Relaxed structures from a DFT study of the aqueous cleavage of the Al-O bond of AlF2(H2O)-OAl(OH)2(H2O) (a cluster model of Al2O3) by HF with H3O⁺; 3 further explicit waters, its parts already together

They can include metastable forms and fragments. Learned potentials proposed many of the starting structures.

The reactants' complex (2 Al, 3 F, 16 H and 9 O atoms, charge +1, singlet), relaxed in B3LYP-D4 in a continuum of water:
30
pbc="F F F"
O 1.113 2.357 0.325
Al 1.206 0.62 0.294
O 2.404 -0.156 1.337
O 1.595 -0.062 -1.333
O -0.45 0.137 0.736
Al -2.145 0.878 0.483
O -1.387 2.56 0.622
F -2.858 -0.039 1.74
F -2.359 0.317 -1.137
F 2.412 -2.515 1.397
O -0.389 0.093 -2.963
O -0.37 -2.433 1.394
O -3.86 1.875 0.41
O 2.604 -2.441 -1.338
H 1.663 2.922 -0.234
H 2.599 0.231 2.204
H 0.844 -0.031 -2.027
H 2.03 -0.984 -1.378
H -1.85 3.394 0.449
H -0.374 2.668 0.485
H 2.438 -1.425 1.407
H -0.524 -0.71 -3.49
H -0.494 -0.825 1.022
H -1.159 0.138 -2.351
H 0.593 -2.608 1.451
H -0.717 -2.637 2.276
H -4.048 2.451 -0.351
H -4.669 1.361 0.573
H 2.623 -2.643 -0.377
H 3.528 -2.492 -1.63

The products' complex (2 Al, 3 F, 16 H and 9 O atoms, charge +1, singlet), relaxed in B3LYP-D4 in a continuum of water:
30
pbc="F F F"
O -2.496 0.239 0.422
Al -1.985 -1.428 0.314
O -2.974 -2.674 0.971
O -0.291 -1.371 0.975
O -1.745 -1.892 -1.423
Al -0.001 2.74 -0.887
O -0.739 2.013 0.576
F 1.688 2.702 -0.698
F -0.464 1.806 -2.232
F -0.549 4.324 -1.07
O 0.168 -0.827 -2.596
O 2.923 0.711 0.687
O 1.832 -1.466 -0.513
O 0.738 0.679 2.28
H -3.404 0.505 0.224
H -3.334 -2.587 1.863
H -0.006 -0.637 1.597
H 0.513 -1.524 0.372
H -1.518 1.321 0.477
H -0.147 1.636 1.296
H -0.004 0.137 -2.529
H -0.944 -1.459 -1.977
H -1.902 -2.801 -1.727
H 0.894 -1.009 -1.951
H 3.862 0.832 0.897
H 2.654 1.488 0.152
H 2.402 -2.25 -0.524
H 2.364 -0.73 -0.113
H 1.654 0.691 1.901
H 0.811 0.83 3.235

An intermediate (2 Al, 3 F, 16 H and 9 O atoms, charge +1, singlet), relaxed in B3LYP-D4 in a continuum of water:
30
pbc="F F F"
O 0.681 2.28 1.522
Al -0.247 0.999 0.778
O 0.575 1.167 -0.915
O -1.886 1.188 -0.058
O 0.211 -0.77 0.978
Al 1.487 -1.839 0.331
O -1.301 0.928 2.442
F 1.602 -3.183 1.348
F 2.97 -1.01 0.284
F 1.076 -2.355 -1.241
O 0.048 -0.522 -2.928
O -1.481 -1.712 2.847
O 3.185 1.464 -0.841
O -2.406 0.558 -2.473
H 1.357 2.722 0.992
H 1.566 1.339 -0.941
H -2.7 1.136 0.466
H -2.103 0.938 -1.034
H -0.903 1.416 3.182
H -1.544 0.029 2.781
H -0.349 -1.238 1.655
H 0.364 0.574 -1.687
H 0.554 -0.415 -3.747
H -1.604 0.058 -2.758
H -2.236 -2.248 2.554
H -1.143 -2.146 3.647
H 3.339 0.57 -0.471
H 3.627 1.465 -1.704
H 0.403 -1.32 -2.482
H -3.142 -0.072 -2.526

An intermediate (2 Al, 3 F, 16 H and 9 O atoms, charge +1, singlet), relaxed in B3LYP-D4 in a continuum of water:
30
pbc="F F F"
O -1.639 -2.106 0.577
Al -0.201 -0.95 -0.022
O 1.386 -0.145 -0.75
O -0.27 -1.856 -1.646
O -1.098 0.504 0.186
Al -1.207 2.048 -0.551
O 0.833 -1.568 1.389
F -0.081 3.165 0.125
F -0.861 1.992 -2.237
F -2.753 2.742 -0.372
O -0.073 -0.222 -3.596
O 2.698 -0.084 2.301
O 2.292 1.971 0.515
O -3.144 -0.306 1.72
H -1.481 -2.984 0.959
H 1.787 0.664 -0.309
H -0.186 -1.263 -2.486
H -0.999 -2.481 -1.788
H 0.415 -2.046 2.124
H 1.597 -0.991 1.773
H -0.372 0.618 -3.178
H -2.313 -1.619 1.145
H -0.693 -0.385 -4.324
H 2.115 -0.705 -1.06
H 2.598 0.762 1.805
H 2.566 0.14 3.236
H 1.499 2.55 0.45
H 3.028 2.468 0.124
H -2.453 0.218 1.231
H -2.988 -0.129 2.661
